Relaxed structures: C2/m Nb2Se(001) on Fm-3m NaCl(100)

5 cells of Nb2Se(001) on 8 of NaCl(100), with [1-30] along [01-3]; the film is strained by +2.5% and +0.4% in the plane and −1.1% along its normal. The learned potential PET-MAD placed the film on the substrate, for up to three pairs of terminations. DFT then relaxed up to 6 Å on each side of the interface, with the rest of the substrate held and the rest of the film rigid, and the same atoms of each slab alone.

The interface (56 Cl, 56 Na, 80 Nb and 40 Se atoms), relaxed in r2SCAN+rVV10:
232
Lattice="3.9255 7.8509 0 -11.7764 7.8509 0 0 0 50.4" pbc="T T F"
Cl -1.96 1.96 7.383
Cl -5.885 5.886 7.383
Cl -1.96 5.886 7.383
Cl 1.966 5.886 7.383
Cl -9.811 9.811 7.383
Cl -5.885 9.811 7.383
Cl -1.96 9.811 7.383
Cl -5.885 13.737 7.383
Na -3.922 3.924 7.489
Na 0.003 3.924 7.489
Na -11.773 7.85 7.489
Na -7.848 7.85 7.489
Na -3.922 7.85 7.489
Na 0.003 7.85 7.489
Na -7.848 11.775 7.489
Na -3.922 11.775 7.489
Na -1.952 1.968 10.197
Cl -3.923 3.925 10.228
Cl 0.002 3.925 10.228
Na -5.877 5.893 10.197
Na -1.952 5.893 10.197
Na 1.974 5.893 10.197
Cl -11.774 7.85 10.228
Cl -7.848 7.85 10.228
Cl -3.923 7.85 10.228
Cl 0.003 7.85 10.228
Na -9.803 9.819 10.197
Na -5.877 9.819 10.197
Na -1.952 9.819 10.197
Cl -7.848 11.776 10.228
Cl -3.923 11.776 10.228
Na -5.877 13.744 10.197
Na 0 0 12.995
Cl -1.963 1.963 12.995
Na -3.926 3.925 12.995
Na 0 3.925 12.995
Cl -5.888 5.888 12.995
Cl -1.963 5.888 12.995
Cl 1.963 5.888 12.995
Na -7.851 7.851 12.995
Na -3.925 7.851 12.995
Na 0 7.851 12.995
Cl -9.814 9.814 12.995
Cl -5.888 9.814 12.995
Cl -1.963 9.814 12.995
Na -7.851 11.776 12.995
Na -3.926 11.776 12.995
Cl -5.888 13.739 12.995
Cl 0 0 15.771
Na -1.963 1.963 15.771
Cl -3.926 3.925 15.771
Cl 0 3.925 15.771
Na -5.888 5.888 15.771
Na -1.963 5.888 15.771
Na 1.963 5.888 15.771
Cl -7.851 7.851 15.771
Cl -3.925 7.851 15.771
Cl 0 7.851 15.771
Na -9.814 9.814 15.771
Na -5.888 9.814 15.771
Na -1.963 9.814 15.771
Cl -7.851 11.776 15.771
Cl -3.926 11.776 15.771
Na -5.888 13.739 15.771
Na 0 0 18.547
Cl -1.963 1.963 18.547
Na -3.926 3.925 18.547
Na 0 3.925 18.547
Cl -5.888 5.888 18.547
Cl -1.963 5.888 18.547
Cl 1.963 5.888 18.547
Na -7.851 7.851 18.547
Na -3.925 7.851 18.547
Na 0 7.851 18.547
Cl -9.814 9.814 18.547
Cl -5.888 9.814 18.547
Cl -1.963 9.814 18.547
Na -7.851 11.776 18.547
Na -3.926 11.776 18.547
Cl -5.888 13.739 18.547
Cl -3.918 3.928 21.287
Na -1.95 5.889 21.336
Cl 3.885 7.822 21.326
Cl -7.819 7.865 21.315
Na -9.846 9.802 21.263
Na -1.974 9.819 21.278
Cl -7.846 11.764 21.272
Na -5.885 13.75 21.32
Na -1.951 1.933 21.391
Cl -0.029 3.914 21.388
Na 1.954 5.849 21.389
Na -5.889 5.917 21.377
Cl 0.013 7.84 21.374
Cl -3.936 7.867 21.366
Na -5.881 9.838 21.385
Cl -3.919 11.801 21.374
Cl -9.871 9.784 23.896
Cl -1.989 9.944 23.942
Na -3.94 3.938 23.956
Na -7.872 11.742 23.986
Cl -5.873 13.707 24.019
Cl -1.975 5.783 24.069
Na -7.958 7.868 24.09
Na -0.139 7.74 24.194
Na -11.682 7.812 24.167
Na -3.791 7.977 24.205
Cl 2.147 5.801 24.283
Cl -5.772 6.173 24.324
Na -3.936 11.853 24.322
Cl -2.069 1.692 24.444
Cl -6.062 9.896 24.417
Na 0.029 3.862 24.467
Se -6.661 4.455 27.143
Se 0.4 6.17 27.121
Se -8.214 7.657 27.077
Se -1.136 9.236 27.135
Se -9.737 10.832 27.082
Nb -7.179 10.072 27.227
Nb -8.854 13.307 27.225
Nb -5.684 6.895 27.262
Nb 1.425 8.626 27.273
Nb -4.09 3.814 27.366
Se -1.483 3.231 27.495
Se -3.106 6.301 27.499
Se -11.709 7.895 27.45
Se -4.641 9.378 27.516
Se -6.271 12.577 27.479
Nb 0.554 4.203 29.135
Nb -8.116 5.746 29.13
Nb -1.023 7.333 29.138
Nb -9.657 8.908 29.112
Nb -2.607 10.429 29.152
Nb 1.957 6.87 29.33
Nb -6.704 8.422 29.319
Nb -8.263 11.581 29.307
Nb -5.137 5.28 29.358
Nb 0.379 9.998 29.37
Nb -0.713 1.607 29.485
Nb -2.291 4.745 29.518
Nb -3.87 7.849 29.527
Nb -5.449 11.006 29.489
Nb -7.009 14.166 29.482
Nb -0.132 5.851 31.392
Nb -8.775 7.419 31.383
Nb -1.711 8.989 31.403
Nb -10.336 10.565 31.383
Nb -3.291 12.126 31.388
Nb -4.406 3.69 31.579
Nb -5.976 6.83 31.579
Nb 1.09 8.401 31.579
Nb -7.546 9.971 31.579
Nb -9.116 13.111 31.579
Nb -1.451 3.238 31.807
Nb -3.021 6.379 31.807
Nb -11.657 7.949 31.807
Nb -4.592 9.519 31.807
Nb -6.162 12.66 31.807
Se 0.646 4.271 33.369
Se -7.99 5.842 33.369
Se -0.924 7.412 33.369
Se -9.56 8.982 33.369
Se -2.495 10.552 33.369
Se -1.304 1.316 33.759
Se -2.875 4.456 33.759
Se -4.445 7.596 33.759
Se -6.015 10.737 33.759
Se -7.585 13.877 33.759
Nb -5.436 5.142 33.904
Nb 1.63 6.712 33.904
Nb -7.006 8.283 33.904
Nb 0.06 9.853 33.904
Nb -8.576 11.423 33.904
Nb -3.695 4.085 36.219
Nb -5.265 7.226 36.219
Nb 1.8 8.796 36.219
Nb -6.836 10.366 36.219
Nb -8.406 13.506 36.219
Se -6.258 4.772 36.36
Se 0.808 6.343 36.36
Se -7.828 7.913 36.36
Se -0.763 9.483 36.36
Se -9.399 11.053 36.36
Se -1.142 3.387 36.745
Se -2.712 6.527 36.745
Se -11.348 8.098 36.745
Se -4.282 9.668 36.745
Se -5.853 12.808 36.745
Nb 0.954 4.423 38.313
Nb -7.682 5.993 38.313
Nb -0.616 7.563 38.313
Nb -9.252 9.133 38.313
Nb -2.187 10.704 38.313
Nb -3.151 2.4 38.539
Nb -4.721 5.541 38.539
Nb 2.345 7.111 38.539
Nb -6.291 8.681 38.539
Nb -7.862 11.822 38.539
Nb -0.361 1.831 38.717
Nb -1.931 4.971 38.717
Nb -3.501 8.112 38.717
Nb -5.071 11.252 38.717
Nb -6.641 14.393 38.717
Nb 0.2 6.026 40.595
Nb -8.436 7.596 40.595
Nb -1.371 9.166 40.595
Nb -10.007 10.736 40.595
Nb -2.941 12.307 40.595
Nb -4.019 3.917 40.782
Nb -5.59 7.058 40.782
Nb 1.476 8.628 40.782
Nb -7.16 10.198 40.782
Nb -8.73 13.338 40.782
Nb -1.044 3.436 41.03
Nb -2.614 6.577 41.03
Nb -11.25 8.147 41.03
Nb -4.184 9.717 41.03
Nb -5.754 12.857 41.03
Se 0.992 4.458 42.615
Se -7.644 6.028 42.615
Se -0.578 7.599 42.615
Se -9.214 9.169 42.615
Se -2.148 10.739 42.615
Nb -5.078 5.348 42.795
Nb 1.988 6.918 42.795
Nb -6.648 8.489 42.795
Nb 0.418 10.059 42.795
Nb -8.218 11.629 42.795
Se -0.956 1.521 43.031
Se -2.526 4.661 43.031
Se -4.096 7.801 43.031
Se -5.667 10.942 43.031
Se -7.237 14.082 43.031

The strained slab of C2/m Nb2Se(001) alone (80 Nb and 40 Se atoms), relaxed in r2SCAN+rVV10:
120
Lattice="3.9255 7.8509 0 -11.7764 7.8509 0 0 0 30.24" pbc="T T F"
Se -6.656 4.508 7.142
Se 0.409 6.079 7.142
Se -8.226 7.649 7.142
Se -1.16 9.219 7.141
Se -9.796 10.789 7.141
Nb -4.122 3.804 7.383
Nb -5.692 6.944 7.383
Nb 1.374 8.514 7.383
Nb -7.262 10.084 7.383
Nb -8.833 13.225 7.383
Se -1.54 3.142 7.53
Se -3.11 6.283 7.529
Se -11.745 7.852 7.53
Se -4.68 9.423 7.529
Se -6.25 12.563 7.529
Nb 0.511 4.154 9.185
Nb -8.125 5.724 9.186
Nb -1.059 7.294 9.185
Nb -9.695 8.864 9.185
Nb -2.629 10.434 9.186
Nb -5.154 5.261 9.407
Nb 1.912 6.831 9.407
Nb -6.724 8.401 9.407
Nb 0.342 9.972 9.407
Nb -8.294 11.542 9.407
Nb -0.751 1.569 9.559
Nb -2.321 4.709 9.559
Nb -3.891 7.85 9.559
Nb -5.461 10.99 9.559
Nb -7.031 14.13 9.559
Nb -0.168 5.82 11.455
Nb -8.804 7.39 11.455
Nb -1.738 8.96 11.455
Nb -10.374 10.53 11.455
Nb -3.309 12.101 11.455
Nb -4.436 3.66 11.644
Nb -6.006 6.8 11.644
Nb 1.06 8.37 11.644
Nb -7.576 9.941 11.644
Nb -9.146 13.081 11.644
Nb -1.481 3.208 11.872
Nb -3.052 6.348 11.872
Nb -11.688 7.919 11.872
Nb -4.622 9.489 11.872
Nb -6.192 12.629 11.872
Se 0.616 4.241 13.434
Se -8.02 5.811 13.434
Se -0.955 7.381 13.434
Se -9.591 8.952 13.434
Se -2.525 10.522 13.434
Se -1.335 1.285 13.824
Se -2.905 4.426 13.824
Se -4.475 7.566 13.824
Se -6.045 10.706 13.824
Se -7.615 13.847 13.824
Nb -5.466 5.112 13.969
Nb 1.6 6.682 13.969
Nb -7.036 8.252 13.969
Nb 0.03 9.822 13.969
Nb -8.606 11.392 13.969
Nb -3.725 4.055 16.284
Nb -5.296 7.195 16.284
Nb 1.77 8.765 16.284
Nb -6.866 10.335 16.284
Nb -8.436 13.476 16.284
Se -6.288 4.742 16.425
Se 0.777 6.312 16.425
Se -7.859 7.882 16.425
Se -0.793 9.453 16.425
Se -9.429 11.023 16.425
Se -1.172 3.357 16.81
Se -2.743 6.497 16.81
Se -11.379 8.067 16.81
Se -4.313 9.637 16.81
Se -5.883 12.778 16.81
Nb 0.924 4.393 18.378
Nb -7.712 5.963 18.378
Nb -0.647 7.533 18.378
Nb -9.283 9.103 18.378
Nb -2.217 10.673 18.378
Nb -3.181 2.37 18.603
Nb -4.751 5.51 18.603
Nb 2.314 7.08 18.603
Nb -6.322 8.651 18.603
Nb -7.892 11.791 18.603
Nb -0.391 1.801 18.782
Nb -1.961 4.941 18.782
Nb -3.531 8.081 18.782
Nb -5.101 11.222 18.782
Nb -6.672 14.362 18.782
Nb 0.169 5.995 20.66
Nb -8.467 7.566 20.66
Nb -1.401 9.136 20.66
Nb -10.037 10.706 20.66
Nb -2.971 12.276 20.66
Nb -4.049 3.887 20.847
Nb -5.62 7.027 20.847
Nb 1.446 8.597 20.847
Nb -7.19 10.168 20.847
Nb -8.76 13.308 20.847
Nb -1.074 3.406 21.095
Nb -2.644 6.546 21.095
Nb -11.28 8.117 21.095
Nb -4.214 9.687 21.095
Nb -5.785 12.827 21.095
Se 0.962 4.428 22.68
Se -7.674 5.998 22.68
Se -0.608 7.568 22.68
Se -9.244 9.138 22.68
Se -2.178 10.709 22.68
Nb -5.108 5.318 22.86
Nb 1.958 6.888 22.86
Nb -6.678 8.458 22.86
Nb 0.388 10.028 22.86
Nb -8.248 11.598 22.86
Se -0.986 1.49 23.095
Se -2.556 4.631 23.095
Se -4.127 7.771 23.095
Se -5.697 10.911 23.095
Se -7.267 14.052 23.095
